Relaxed structures: arsenene on PtTe2

In the stack, the two sheets are strained by up to about 3% to share a cell.

The stack (As18Pt7Te14), relaxed in r2SCAN+rVV10:
39
Lattice="10.5861 0 0 5.293 9.1678 0 0 0 21.8861" pbc="T T F"
Te 4.537 0.874 7.018
Te 11.342 2.183 7.02
Te 7.561 3.493 7.017
Te 3.781 4.802 7.015
Te 10.586 6.112 7.019
Te 6.805 7.422 7.019
Te 13.611 8.731 7.02
Pt 0 0 8.409
Pt 6.806 1.311 8.406
Pt 3.025 2.619 8.406
Pt 9.83 3.929 8.408
Pt 6.048 5.239 8.404
Pt 12.855 6.548 8.406
Pt 9.073 7.858 8.406
Te 2.27 0.443 9.792
Te 9.072 1.746 9.794
Te 5.295 3.059 9.794
Te 12.097 4.361 9.789
Te 8.31 5.677 9.787
Te 4.539 6.98 9.793
Te 11.347 8.295 9.782
As 3.837 2.207 13.5
As 7.363 2.208 13.5
As 10.898 2.208 13.5
As 5.605 5.262 13.498
As 9.137 5.261 13.509
As 12.664 5.269 13.507
As 7.368 8.313 13.505
As 10.891 8.319 13.515
As 14.423 8.321 13.502
As 0.309 0.17 14.887
As 3.833 0.172 14.894
As 7.367 0.172 14.891
As 2.074 3.228 14.888
As 5.601 3.226 14.887
As 9.132 3.221 14.888
As 3.844 6.285 14.889
As 7.368 6.278 14.89
As 10.898 6.281 14.897
